Relaxed structures: P63/mmc Hf2S(0001) on Pnma PtSi(011)

4 cells of Hf2S(0001) on 1 of PtSi(011), with [1-100] along [100]; the film is strained by +3.1% and −3.8% in the plane and +0.1% along its normal. The learned potential PET-MAD placed the film on the substrate, for up to three pairs of terminations. DFT then relaxed up to 6 Å on each side of the interface, with the rest of the substrate held and the rest of the film rigid, and the same atoms of each slab alone.

The interface (16 Hf, 16 Pt, 8 S and 16 Si atoms), relaxed in r2SCAN+rVV10:
56
Lattice="5.6106 0 0 0 6.9418 0 0 0 35.84" pbc="T T F"
Si 4.641 3.049 6.676
Si 3.775 6.523 6.681
Pt 2.801 1.65 7.489
Pt 5.607 5.12 7.493
Pt 5.565 1.035 7.727
Pt 2.845 4.506 7.723
Si 1.015 3.086 8.454
Si 1.785 6.557 8.458
Si 3.838 1.318 9.605
Si 4.578 4.788 9.608
Pt 2.805 3.368 10.476
Pt 5.609 6.839 10.478
Pt 0.022 2.785 10.739
Pt 2.782 6.256 10.737
Si 1.81 1.371 11.613
Si 0.995 4.842 11.613
Si 3.812 3.145 12.667
Si 4.621 6.62 12.676
Pt 5.574 1.752 13.523
Pt 2.85 5.211 13.483
Pt 2.773 1.144 13.807
Pt 0.044 4.633 13.862
Si 1.823 3.224 14.668
Si 0.997 6.702 14.72
Si 3.83 4.984 15.745
Si 4.616 1.521 15.772
Pt 2.789 0.1 16.529
Pt 0.005 3.604 16.658
Pt 2.893 2.994 16.853
Pt 5.51 6.491 16.973
Si 1.073 1.572 17.577
Si 1.794 5.042 17.592
Hf 4.285 1.524 19.101
Hf 4.248 4.989 19.136
Hf 1.426 3.266 19.521
Hf 1.453 6.751 19.529
Hf 3.475 3.255 21.667
Hf 3.487 6.74 21.667
Hf 0.587 1.528 21.813
Hf 0.598 5.004 21.782
S 2.564 1.525 23.47
S 5.332 3.269 23.506
S 2.563 5 23.467
S 5.333 6.727 23.511
Hf 0.621 1.527 25.239
Hf 3.426 3.263 25.239
Hf 0.621 4.998 25.239
Hf 3.426 6.734 25.239
Hf 4.291 1.523 27.649
Hf 1.485 3.259 27.649
Hf 4.291 4.994 27.649
Hf 1.485 6.729 27.649
S 2.359 1.524 29.19
S 5.164 3.26 29.19
S 2.359 4.995 29.19
S 5.164 6.731 29.19

The strained slab of P63/mmc Hf2S(0001) alone (16 Hf and 8 S atoms), relaxed in r2SCAN+rVV10:
24
Lattice="5.6106 0 0 0 6.9418 0 0 0 23.04" pbc="T T F"
Hf 4.336 1.52 6.625
Hf 1.531 3.255 6.625
Hf 4.336 4.991 6.625
Hf 1.531 6.726 6.625
Hf 0.654 1.521 8.941
Hf 3.459 3.256 8.941
Hf 0.654 4.991 8.941
Hf 3.459 6.727 8.941
S 2.57 1.521 10.714
S 5.375 3.257 10.714
S 2.57 4.992 10.714
S 5.375 6.728 10.714
Hf 0.65 1.522 12.473
Hf 3.455 3.257 12.473
Hf 0.65 4.993 12.473
Hf 3.455 6.728 12.473
Hf 4.319 1.518 14.884
Hf 1.514 3.253 14.884
Hf 4.319 4.989 14.884
Hf 1.514 6.724 14.884
S 2.388 1.519 16.424
S 5.193 3.254 16.424
S 2.388 4.99 16.424
S 5.193 6.725 16.424
